Relaxed surfaces of Er2CuAl (Fm-3m)

Miller indices refer to the conventional cell with roughly a = 7.0 Å. A slab's termination, or an adsorbate's site, needn't be the most stable one. Unless it was free, the lattice is the bulk crystal's, which may come from another functional.

A (110) slab (6 Al, 6 Cu and 12 Er atoms), relaxed in r2SCAN+rVV10 with the first 8 atoms held:
24
Lattice="4.9442 0 0 0 6.9921 0 0 0 27.6404" pbc="T T F"
Cu 0 0 12.584
Er 2.472 1.748 12.584
Al 0 3.496 12.584
Er 2.472 5.244 12.584
Al 2.472 0 15.056
Er 0 1.748 15.056
Cu 2.472 3.496 15.056
Er 0 5.244 15.056
Al 0 3.496 7.47
Er 2.472 1.772 7.664
Er 2.472 5.22 7.664
Cu 0 0 8.031
Al 2.472 0 10.079
Er 0 1.776 10.135
Er 0 5.216 10.135
Cu 2.472 3.496 10.158
Cu 0 0 17.483
Er 2.472 1.72 17.505
Er 2.472 5.272 17.505
Al 0 3.496 17.561
Cu 2.472 3.496 19.609
Er 0 1.724 19.976
Er 0 5.268 19.976
Al 2.472 0 20.171

A (111) slab (8 Al, 8 Cu and 16 Er atoms), relaxed in r2SCAN+rVV10 with the first 14 atoms held:
32
Lattice="4.9442 0 0 0 8.5636 0 0 0 31.4276" pbc="T T F"
Er 2.472 1.427 12.686
Er 0 5.709 12.686
Al 0 0 13.695
Al 2.472 4.282 13.695
Er 0 2.855 14.705
Er 2.472 7.136 14.705
Cu 2.472 1.427 15.714
Cu 0 5.709 15.714
Er 0 0 16.723
Er 2.472 4.282 16.723
Al 0 2.855 17.732
Al 2.472 7.136 17.732
Er 2.472 1.427 18.741
Er 0 5.709 18.741
Cu 0 0.037 8.253
Er 2.472 7.063 8.643
Er 0 2.912 8.723
Al 2.472 1.359 9.351
Al 0 5.774 9.566
Er 2.472 4.214 10.66
Er 0 0.061 10.766
Cu 2.472 7.073 11.63
Cu 0 2.899 11.768
Cu 2.472 4.237 19.659
Cu 0 0.064 19.798
Er 2.472 7.075 20.662
Er 0 2.922 20.767
Al 2.472 1.362 21.862
Al 0 5.777 22.076
Er 2.472 4.225 22.705
Er 0 0.074 22.784
Cu 2.472 7.1 23.174

A (331) slab (14 Al, 14 Cu and 28 Er atoms), relaxed in r2SCAN+rVV10 with the first 22 atoms held:
56
Lattice="9.8884 0 0 2.4721 10.7756 0 0 0 26.5087" pbc="T T F"
Er 2.472 6.238 11.249
Er 7.416 6.238 11.249
Al 4.944 4.537 11.65
Al 9.888 4.537 11.65
Er 2.472 2.836 12.051
Er 7.416 2.836 12.051
Cu 4.944 1.134 12.452
Cu 9.888 1.134 12.452
Er 4.944 10.208 12.853
Er 9.888 10.208 12.853
Al 2.472 8.507 13.254
Al 7.416 8.507 13.254
Er 4.944 6.806 13.655
Er 9.888 6.806 13.655
Cu 2.472 5.104 14.056
Cu 7.416 5.104 14.056
Er 4.944 3.403 14.457
Er 9.888 3.403 14.457
Al 2.472 1.701 14.858
Al 7.416 1.701 14.858
Er 0 0 15.259
Er 4.944 0 15.259
Er 5.024 9.035 8.179
Er 9.779 9.021 8.169
Cu 2.448 10.455 8.221
Al 7.399 7.183 8.338
Al 2.461 7.569 8.261
Er 4.813 5.694 8.839
Er 10 5.713 8.849
Er 4.972 2.273 9.633
Er 9.85 2.313 9.612
Cu 2.474 3.942 9.601
Cu 7.39 4.123 9.56
Al 2.431 0.68 9.846
Al 7.452 0.599 9.882
Er 7.399 9.686 10.472
Er 2.491 9.638 10.586
Cu 4.962 7.828 10.9
Cu 9.893 7.888 10.902
Cu 9.884 9.126 15.607
Cu 4.926 9.186 15.608
Er 7.397 7.376 15.923
Er 2.489 7.329 16.037
Al 9.853 5.639 16.627
Al 4.986 5.559 16.662
Cu 9.915 2.116 16.949
Cu 4.942 2.296 16.908
Er 7.455 3.926 16.897
Er 2.444 3.965 16.875
Er 2.603 0.545 17.67
Er 7.304 0.526 17.659
Al 7.427 9.445 18.248
Al 2.49 9.831 18.17
Cu 7.44 6.559 18.288
Er 4.864 7.979 18.33
Er 9.998 7.993 18.339

A (211) slab (8 Al, 8 Cu and 16 Er atoms), relaxed in r2SCAN+rVV10 with the first 16 atoms held:
32
Lattice="4.9442 0 0 0 12.1107 0 0 0 25.2708" pbc="T T F"
Al 2.472 2.018 10.495
Er 2.472 5.046 10.495
Cu 2.472 8.074 10.495
Er 2.472 11.101 10.495
Er 0 1.009 11.922
Cu 0 4.037 11.922
Er 0 7.065 11.922
Al 0 10.092 11.922
Cu 2.472 0 13.349
Er 2.472 3.028 13.349
Al 2.472 6.055 13.349
Er 2.472 9.083 13.349
Al 0 2.018 14.776
Er 0 5.046 14.776
Cu 0 8.074 14.776
Er 0 11.101 14.776
Al 2.472 10.031 7.626
Er 2.472 0.895 7.718
Er 2.472 6.986 7.692
Cu 2.472 3.948 8.095
Al 0 5.93 8.894
Er 0 2.955 9.043
Er 0 9.062 9.032
Cu 0 12.109 9.217
Cu 2.472 4.039 16.054
Er 2.472 1.082 16.227
Er 2.472 7.086 16.239
Al 2.472 10.218 16.377
Cu 0 0.089 17.176
Er 0 3.142 17.553
Al 0 6.117 17.645
Er 0 9.161 17.579
